Relaxed structures from a DFT study of a free-standing (-111) film of 5 cation layers cut from monoclinic (P21/c) Hf0.5Zr0.5O2; Hf and Zr in alternate planes, with 1 × (O replaced by 2 F) on each face per 44 Å² cell

They can include metastable forms, forms that only their symmetry keeps from distorting, and reference structures, such as a clean host or a free molecule. Many lattices were held, and may come from another functional. Learned potentials proposed many of the starting structures, and made any amorphous part.

A film (4 F, 10 Hf, 38 O and 10 Zr atoms), relaxed in r2SCAN+rVV10:
62
Lattice="6.7262 0 0 3.2387 6.5365 0 0 0 29.6" pbc="T T F"
F 5.37 5.938 7.003
F 8.394 4.352 7.247
O 5.514 3.447 7.803
O 6.726 0.076 8.009
O 3.328 2.275 8.036
Zr 3.661 4.5 8.147
Hf 5.311 1.494 8.513
Zr 2.042 0.779 8.571
Hf 7.019 4.418 8.838
O 7.265 6.439 8.782
O 7.332 2.264 9.182
O 5.075 5.304 9.486
O 2.36 4.42 9.705
O 5.12 1.916 10.432
O 2.352 1.098 10.773
O 6.873 4.226 10.97
Zr 7.117 2.018 11.311
O 3.412 6.509 11.408
Hf 5.365 5.625 11.581
Zr 8.853 4.958 11.705
O 4.077 4.059 11.927
Hf 3.834 2.029 12.023
O 7.324 6.379 12.304
O 1.883 2.941 12.527
O 5.792 2.099 12.895
O 5.135 6.099 13.561
O 9.084 5.257 13.94
O 3.607 1.835 14.153
O 6.901 4.119 14.525
Zr 7.104 6.166 14.462
Hf 2.116 3.254 14.726
Zr 5.596 2.577 14.883
O 0.837 1.686 15.056
Hf 3.848 6.192 15.145
O 4.082 4.004 15.454
O 5.373 0.569 15.684
O 5.796 6.222 16.038
O 1.892 3.707 16.707
O 5.846 2.888 17.094
O 3.61 6.002 17.295
O 3.657 1.749 17.635
Zr 3.868 3.796 17.597
Hf 5.596 0.873 17.882
Zr 2.346 0.213 18.018
O 7.568 5.846 18.2
Hf 7.321 3.81 18.304
O 0.824 1.626 18.63
O 5.379 4.731 18.84
O 2.557 3.859 19.183
O 5.328 1.45 19.854
O 2.639 0.535 20.132
O 7.088 3.594 20.442
O 3.645 5.925 20.688
Zr 7.422 1.41 20.785
Hf 5.643 5.07 21.004
Zr 2.358 4.367 21.113
Hf 4.073 1.388 21.393
O 4.378 3.561 21.529
O 7.64 5.815 21.625
O 2.211 2.372 21.821
F 5.973 1.459 22.356
F 5.324 6.281 22.597

A film (4 F, 10 Hf, 38 O and 10 Zr atoms), relaxed in r2SCAN+rVV10:
62
Lattice="6.7262 0 0 3.2387 6.5365 0 0 0 30.5" pbc="T T F"
F 5.344 5.97 7.013
F 8.388 4.392 7.261
O 5.509 3.487 7.819
O 6.717 0.12 8.023
O 3.319 2.32 8.056
Zr 3.656 4.544 8.158
Hf 5.303 1.535 8.525
Zr 2.034 0.818 8.584
O 7.253 6.479 8.778
Hf 7.015 4.459 8.853
O 7.328 2.304 9.199
O 5.068 5.345 9.5
O 2.351 4.474 9.716
O 5.118 1.932 10.448
O 2.349 1.128 10.789
O 6.869 4.264 10.984
Zr 7.112 2.052 11.323
O 0.172 0.012 11.453
Hf 5.361 5.657 11.601
Zr 8.852 4.989 11.72
O 4.066 4.087 11.914
Hf 3.832 2.061 12.039
O 7.324 6.408 12.331
O 1.877 2.972 12.541
O 5.784 2.17 12.904
O 5.139 6.068 13.589
O 9.085 5.261 13.963
O 3.607 1.853 14.163
Zr 7.102 6.18 14.484
O 6.911 4.143 14.628
Hf 2.122 3.262 14.736
Zr 5.602 2.578 14.906
O 7.552 1.69 15.01
Hf 3.844 6.206 15.175
O 4.094 4.008 15.487
O 5.37 0.58 15.698
O 5.783 6.32 16.055
O 1.935 3.582 16.742
O 5.845 2.856 17.141
O 3.612 5.973 17.313
Zr 3.869 3.776 17.621
O 3.687 1.745 17.827
Hf 5.604 0.837 17.957
Zr 2.369 0.191 18.055
O 7.541 5.79 18.108
Hf 7.353 3.772 18.308
O 0.863 1.574 18.637
O 5.368 4.712 18.872
O 2.572 4.01 19.224
O 5.426 1.081 19.955
O 2.597 0.408 20.259
O 7.068 3.465 20.36
Zr 0.666 1.316 20.801
Hf 5.667 4.906 20.935
Zr 2.337 4.281 21.202
O 3.779 5.829 21.29
O 4.39 3.393 21.438
Hf 4.047 1.331 21.632
O 7.479 5.572 21.722
O 2.137 2.347 21.828
F 6.061 1.514 22.377
F 3.731 1.006 23.487

A film (4 F, 10 Hf, 38 O and 10 Zr atoms), relaxed in r2SCAN+rVV10:
62
Lattice="6.7262 0 0 3.2387 6.5365 0 0 0 31.3" pbc="T T F"
F 3.953 4.858 6.981
F 8.329 4.273 8.118
O 5.585 3.495 8.663
O 0.203 0.285 8.772
Zr 3.663 4.506 8.835
O 3.353 2.422 9.023
O 7.203 6.532 9.203
Hf 5.363 1.568 9.305
Zr 2.042 0.934 9.532
Hf 7.04 4.526 9.697
O 7.36 2.391 10.128
O 5.131 5.439 10.231
O 9.002 4.742 10.518
O 5.124 1.805 11.261
O 2.366 1.132 11.628
O 6.841 4.291 11.841
Zr 7.096 2.075 12.185
O 0.201 0.047 12.371
Hf 5.351 5.661 12.428
Zr 8.848 5.011 12.515
O 4.051 4.083 12.609
Hf 3.845 2.073 12.866
O 7.328 6.425 13.174
O 1.891 2.991 13.362
O 5.758 2.265 13.73
O 5.157 5.977 14.427
O 9.093 5.245 14.807
O 3.608 1.845 14.986
Zr 7.112 6.161 15.312
O 6.925 4.134 15.522
Hf 2.126 3.252 15.57
O 7.549 1.665 15.775
Zr 5.603 2.565 15.753
Hf 3.852 6.189 16.008
O 4.099 3.988 16.333
O 5.377 0.572 16.533
O 5.785 6.347 16.881
O 1.946 3.516 17.585
O 5.852 2.825 17.981
O 3.617 5.945 18.14
Zr 3.873 3.743 18.461
O 3.701 1.718 18.693
Hf 5.611 0.805 18.796
Zr 2.376 0.162 18.888
O 7.545 5.755 18.92
Hf 7.36 3.74 19.145
O 0.868 1.54 19.476
O 5.374 4.686 19.707
O 2.575 3.996 20.06
O 5.436 1.032 20.795
O 2.604 0.375 21.097
O 7.073 3.432 21.193
Zr 0.674 1.282 21.638
Hf 5.673 4.874 21.771
Zr 2.344 4.251 22.04
O 3.789 5.797 22.141
O 4.395 3.358 22.264
Hf 4.054 1.299 22.466
O 7.484 5.537 22.561
O 2.143 2.318 22.662
F 6.066 1.487 23.212
F 3.734 0.974 24.319
